Relaxed structures from a DFT study of amorphous Co20Al80; melt-quenched

They can include metastable forms, forms that only their symmetry keeps from distorting, and reference structures, such as a clean host or a free molecule. Many lattices were held, and may come from another functional. Learned potentials proposed many of the starting structures, and made any amorphous part.

A cell of the glass (112 Al and 28 Co atoms), relaxed in PBEsol with its volume free:
140
Lattice="12.8115 0 0 0 12.8115 0 0 0 12.8115" pbc="T T T"
Al 6.436 1.884 0.061
Al 7.938 4.829 0.294
Al 10.795 12.757 0.421
Al 10.772 4.408 0.47
Al 7.443 7.671 0.539
Co 11.268 10.41 0.521
Al 4.221 3.091 0.61
Al 5.364 5.529 0.747
Co 9.592 6.55 0.75
Co 5.118 7.87 0.888
Al 0.223 1.376 0.979
Al 6.727 12.067 1.023
Al 9.015 2.091 1.14
Al 0.656 7.022 1.086
Co 4.323 11.615 1.089
Al 9.088 10.733 1.436
Al 0.557 4.098 1.506
Al 10.951 8.357 1.594
Al 0.555 9.812 1.66
Al 3.398 9.473 1.755
Al 2.14 12.195 1.944
Co 12.592 12.112 2.134
Al 4.825 0.73 2.223
Co 2.955 4.491 2.162
Al 5.999 9.798 2.236
Al 3.504 6.817 2.345
Al 2.453 2.226 2.461
Al 11.276 3.021 2.704
Al 11.166 6.018 2.687
Al 8.908 4.418 2.767
Al 8.664 7.195 2.939
Al 10.618 0.183 3.109
Al 6.883 2.432 3.056
Al 6.076 7.262 3.088
Co 12.639 7.952 3.206
Al 5.19 4.651 3.294
Al 7.992 12.637 3.258
Al 11.412 10.358 3.409
Co 9.223 2.032 3.508
Al 1.161 5.881 3.489
Al 0.485 1.039 3.693
Co 4.573 2.427 3.749
Co 0.583 3.481 3.8
Al 3.852 11.132 3.77
Al 1.943 8.784 3.88
Al 8.402 9.853 3.934
Co 4.302 8.633 3.994
Al 1.166 11.315 4.217
Al 2.914 3.982 4.578
Co 9.594 5.8 4.641
Al 10.707 8.008 4.644
Al 5.634 0.236 4.774
Al 2.952 0.888 4.792
Al 7.23 5.394 4.878
Co 12.007 12.291 5.001
Al 11.242 1.87 5.066
Al 11.833 4.837 5.055
Al 3.346 6.56 5.147
Al 5.911 9.97 5.125
Al 9.178 3.565 5.377
Co 7.51 11.657 5.392
Al 8.463 1.031 5.601
Al 0.345 7.581 5.646
Al 9.902 11.381 5.576
Co 5.057 4.796 5.747
Co 1.38 5.401 5.804
Al 8.332 7.659 5.78
Al 0.911 2.959 6.046
Al 5.629 7.241 5.99
Al 4.543 2.456 6.123
Al 3.406 9.212 6.227
Al 12.521 10.422 6.46
Al 0.965 0.147 6.593
Al 6.87 3.366 6.818
Al 10.021 5.755 6.932
Al 7.961 10.01 7.077
Al 3.892 12.627 7.129
Al 6.526 0.226 7.313
Al 11.088 0.323 7.282
Co 2.567 1.773 7.316
Al 11.082 3.104 7.382
Al 12.636 5.359 7.542
Al 11.091 8.188 7.5
Al 2.813 4.275 7.554
Co 8.822 12.32 7.57
Al 2.027 6.969 7.739
Al 5.355 10.415 7.82
Al 1.997 10.799 7.986
Al 8.688 1.828 8.236
Al 5.428 5.174 8.161
Al 6.992 7.569 8.336
Al 10.286 10.625 8.398
Al 0.757 2.633 8.671
Al 4.33 8.078 8.734
Al 4.609 2.197 8.753
Al 9.007 4.297 8.837
Al 12.679 9.906 9.147
Co 6.852 3.449 9.202
Co 5.154 12.451 9.214
Co 11.413 1.824 9.348
Al 12.731 12.608 9.345
Co 1.145 5.048 9.454
Al 9.754 6.682 9.54
Al 7.419 11.601 9.485
Al 12.74 7.168 9.566
Al 2.749 0.405 9.662
Al 9.905 0.093 9.771
Al 11.58 4.237 9.818
Al 8.493 9.101 9.771
Co 10.829 8.68 9.913
Al 3.902 10.594 10.03
Al 6.596 1.287 10.147
Al 3.178 6.057 10.144
Al 2.062 8.729 10.166
Al 7.394 5.654 10.446
Co 1.497 11.164 10.367
Al 2.613 3.309 10.502
Al 5.227 4.146 10.943
Al 10.717 10.832 11.086
Al 0.382 1.671 11.172
Co 4.412 1.843 11.206
Al 8.151 3.077 11.16
Co 9.665 4.918 11.187
Al 5.465 7.249 11.297
Al 10.598 2.288 11.54
Co 1.156 6.874 11.601
Al 5.183 12.368 11.647
Al 0.471 4.534 11.72
Al 11.372 6.597 11.803
Al 12.677 9.044 11.774
Al 7.613 10.308 11.905
Al 8.388 0.229 11.953
Al 9.717 8.636 12.18
Al 5.119 9.803 12.403
Al 2.622 10.686 12.369
Al 0.25 11.781 12.376
Al 3.04 7.888 12.52
Al 2.935 0.651 12.608
Co 1.893 2.817 12.804
Al 2.686 5.248 12.764

A cell of the glass (112 Al and 28 Co atoms), relaxed in PBEsol with its volume free:
140
Lattice="12.7905 0 0 0 12.7905 0 0 0 12.7905" pbc="T T T"
Al 3.39 2.839 0.01
Co 6.389 11.785 0.028
Al 8.655 11.23 0.216
Al 7.842 0.958 0.292
Al 2.636 9.203 0.28
Al 4.139 11.267 0.318
Al 9.832 6.14 0.374
Al 0.099 1.622 0.489
Al 6.379 3.276 0.535
Al 5.193 7.965 0.668
Al 11.969 4.17 0.849
Al 10.667 12.773 0.817
Al 9.591 8.923 1.13
Al 12.593 10.658 1.382
Al 2.751 0.672 1.623
Co 0.861 8.339 1.577
Co 2.149 11.128 1.63
Al 11.952 6.645 1.716
Al 6.535 10.252 1.725
Al 4.577 4.759 1.761
Al 1.844 4.694 1.902
Co 4.591 2.175 1.951
Al 7.238 5.726 2.066
Al 3.096 7.16 2.102
Co 7.312 8.141 2.129
Al 5.977 0.096 2.172
Co 10.374 10.941 2.296
Al 8.58 2.395 2.399
Co 9.6 7.107 2.614
Al 11.148 2.46 2.759
Al 8.678 12.472 2.826
Al 0.99 2.308 2.945
Al 9.828 4.794 2.879
Co 12.523 4.544 3.115
Al 11.498 8.909 3.16
Al 3.906 11.072 3.266
Al 11.697 12.709 3.275
Al 6.256 3.262 3.359
Al 5.348 8.357 3.412
Al 1.683 9.493 3.378
Al 1 6.718 3.522
Al 8.622 9.705 3.461
Al 1.548 12.22 3.693
Al 3.646 3.429 4.042
Al 4.57 0.976 4.209
Al 5.255 5.621 4.238
Al 11.283 6.5 4.226
Co 9.803 1.233 4.36
Al 7.873 7.251 4.372
Co 12.518 10.715 4.409
Al 6.204 11.224 4.578
Al 7.404 1.034 4.725
Al 3.163 7.499 4.878
Al 1.259 4.308 4.956
Al 10.133 11.617 5.026
Al 8.619 3.315 5.147
Al 11.23 4.06 5.127
Co 4.268 9.581 5.127
Co 9.342 5.585 5.207
Al 1.898 1.566 5.322
Al 12.006 1.592 5.4
Al 0.212 8.225 5.502
Co 3.203 12.329 5.575
Co 5.674 3.322 5.704
Al 2.167 10.191 5.893
Al 7.096 5.252 6.109
Al 6.189 8.646 6.08
Al 8.764 9.549 6.115
Al 0.526 12.16 6.149
Co 5.801 0.366 6.231
Al 3.614 5.418 6.391
Al 10.364 7.361 6.498
Al 11.626 10.096 6.58
Al 9.686 1.045 6.697
Al 4.036 1.787 6.8
Al 4.811 11.031 6.89
Al 12.439 5.572 7.024
Co 8.008 7.394 6.991
Al 7.517 11.862 6.985
Al 7.077 2.142 7.343
Al 1.876 3.516 7.419
Al 9.544 4.93 7.428
Al 3.789 8.409 7.468
Al 11.461 3.076 7.62
Co 9.647 11.242 7.686
Co 12.342 7.953 7.799
Al 5.075 4.047 7.984
Al 2.656 12.295 7.975
Al 0.539 1.269 8.126
Al 6.056 6.786 8.138
Al 1.709 6.635 8.231
Al 1.133 9.755 8.289
Co 9.194 2.729 8.445
Al 7.602 9.573 8.546
Al 11.748 12.005 8.514
Al 5.374 0.269 8.591
Al 10.319 9.076 8.57
Co 3.976 6.177 8.837
Co 2.784 1.811 8.905
Al 8.925 0.368 9.014
Al 7.556 4.283 9.03
Al 10.983 6.574 9.154
Al 0.306 4.302 9.53
Al 8.327 6.953 9.489
Al 5.134 10.49 9.484
Al 10.917 1.845 9.933
Al 3.042 4.054 9.86
Co 1.08 12.229 9.91
Al 0.359 7.841 10.133
Al 5.101 2.295 10.246
Al 10.131 4.277 10.211
Al 9.572 10.987 10.234
Al 3.109 7.95 10.292
Al 5.553 4.875 10.506
Al 2.603 10.482 10.485
Al 3.387 0.262 10.645
Co 1.822 5.984 10.59
Al 8.094 2.279 10.661
Al 12.556 10.323 10.673
Al 6.938 12.532 10.694
Al 1.152 1.822 10.759
Al 5.661 7.482 10.754
Al 9.688 8.507 11.239
Al 11.847 12.686 11.33
Co 9.462 0.309 11.439
Al 6.902 9.828 11.424
Co 12.108 3.244 11.477
Al 12.013 5.779 11.504
Co 4.498 9.453 11.543
Al 7.988 4.847 11.744
Al 1.369 4.202 12.085
Al 3.698 5.799 12.11
Co 10.759 10.508 12.295
Al 1.431 12.154 12.409
Al 5.145 0.957 12.59
Al 10.098 2.501 12.595
Al 7.634 7.448 12.619
Al 12.119 8.578 12.563
Co 5.974 5.664 12.717
Al 1.375 6.849 12.709

A cell of the glass (112 Al and 28 Co atoms), relaxed in PBEsol with its volume free:
140
Lattice="12.7329 0 0 0 12.7329 0 0 0 12.7329" pbc="T T T"
Co 2.484 4.545 0.2
Al 11.18 10.683 0.246
Al 2.188 8.633 0.64
Co 12.509 4.937 0.849
Al 3.397 2.312 0.912
Al 9.173 1.8 1.023
Al 6.643 5.626 0.957
Al 10.119 5.685 1.039
Al 2.652 11.274 1.038
Co 8.911 10.436 1.063
Co 4.651 0.09 1.233
Al 10.034 8.385 1.183
Al 0.319 0.094 1.312
Al 12.427 7.439 1.311
Al 6.14 2.174 1.403
Al 7.276 12.239 1.572
Al 4.684 7.972 1.716
Al 7.223 8.858 1.756
Al 2.006 6.196 1.903
Al 11.433 3.112 1.96
Al 4.132 4.837 2.057
Al 5.108 10.665 2.129
Al 10.302 12.394 2.109
Al 0.221 9.994 2.187
Al 1.438 3.492 2.341
Al 8.542 4.033 2.356
Al 2.74 0.726 2.727
Co 6.191 4.218 2.949
Al 12.475 5.605 3.241
Co 1.161 7.945 3.202
Al 2.808 9.731 3.152
Co 9.91 1.904 3.259
Al 9.46 9.989 3.292
Al 6.526 6.675 3.356
Co 1.17 11.825 3.36
Al 5.482 0.24 3.642
Al 4.391 2.728 3.749
Al 9.418 6.64 3.669
Co 5.572 8.815 3.73
Al 12.307 1.126 3.827
Al 7.533 2.113 3.87
Al 11.624 8.248 3.935
Al 3.375 7.373 4.118
Al 11.69 11.1 4.348
Al 10.214 4.113 4.439
Al 2.361 4.818 4.505
Al 6.831 10.856 4.467
Al 9.216 12.611 4.538
Al 7.585 4.771 4.804
Al 4.976 5.063 4.844
Al 3.11 11.909 4.786
Al 1.873 2.212 4.938
Al 7.828 8.417 4.952
Co 11.258 6.132 5.208
Al 1.217 9.58 5.232
Al 0.908 6.923 5.534
Al 4.252 9.752 5.526
Al 10.492 1.831 5.588
Co 6.04 3.064 5.627
Al 12.725 4.128 5.573
Al 0.774 12.377 5.823
Al 5.43 7.466 5.876
Al 9.528 10.399 6.05
Co 5.236 11.833 6.045
Al 4.38 1.263 6.058
Al 7.134 0.646 6.169
Co 3.399 6.174 6.18
Co 12.702 1.809 6.277
Co 11.148 12.378 6.372
Al 10.676 8.09 6.505
Al 9.27 5.775 6.662
Al 8.408 3.128 6.779
Al 3.796 3.774 6.879
Co 10.764 3.89 6.892
Al 12.036 10.368 7.108
Al 6.466 5.109 7.227
Al 7.127 10.577 7.22
Al 2.637 8.208 7.256
Al 3.14 11.66 7.397
Al 11.942 5.975 7.535
Al 2.017 1.476 7.55
Al 7.425 7.78 7.604
Al 1.844 5.378 7.728
Co 0.257 8.313 7.654
Al 9.34 12.267 7.834
Al 6.026 2.455 7.867
Al 4.936 9.432 8.116
Al 10.489 1.889 8.235
Al 0.112 3.223 8.157
Al 4.573 6.638 8.402
Al 5.783 12.516 8.376
Al 12.449 0.022 8.464
Co 8.048 1.437 8.511
Co 2.481 3.44 8.998
Al 1.316 9.971 9.108
Al 7.916 3.977 9.27
Al 10.641 4.427 9.334
Al 9.144 6.891 9.342
Al 11.229 8.719 9.251
Al 8.55 9.638 9.426
Co 2.023 12.272 9.41
Al 3.866 1.289 9.496
Al 4.924 4.14 9.499
Al 0.588 6.999 9.607
Co 6.243 10.593 9.896
Al 3.924 11.036 9.974
Al 7.897 12.294 10.025
Al 1.101 1.564 10.141
Al 6.136 8.216 10.176
Al 6.47 1.889 10.321
Co 11.688 2.426 10.329
Al 2.832 5.497 10.312
Al 10.6 11.301 10.274
Al 3.058 8.194 10.372
Al 9.261 1.89 10.641
Al 0.503 4.279 10.555
Co 9.087 5.185 10.976
Al 6.619 5.727 10.97
Al 2.948 2.97 11.227
Al 0.464 11.734 11.171
Al 11.09 6.634 11.333
Co 10.156 9.03 11.399
Co 2.254 10.199 11.477
Al 0.053 8.956 11.654
Al 2.943 0.133 11.763
Al 5.794 12.195 11.769
Co 4.813 1.634 11.927
Al 7.531 9.801 11.938
Al 10.831 3.803 12.037
Al 8.482 7.289 12.035
Al 11.384 0.791 12.051
Al 1.077 6.378 12.104
Al 4.671 9.644 12.143
Co 7.419 1.209 12.329
Al 7.918 3.618 12.317
Al 5.068 3.962 12.276
Al 9.051 12.239 12.345
Al 3.971 6.52 12.462
Co 6.126 7.654 12.485
Al 0.608 2.611 12.672
